Relaxed crystal structures

MgCd4Te5 (I-4m2), relaxed in HSE06:
{"group": "I-4m2", "cell": {"a": 4.629, "c": 32.659}, "sites": [["Mg", "2a", 0, 0, 0], ["Cd", "4e", 0, 0, 0.1996], ["Cd", "4e", 0, 0, 0.4011], ["Te", "2c", 0, 0.5, 0.25], ["Te", "4f", 0, 0.5, 0.0483], ["Te", "4f", 0, 0.5, 0.6493]]}
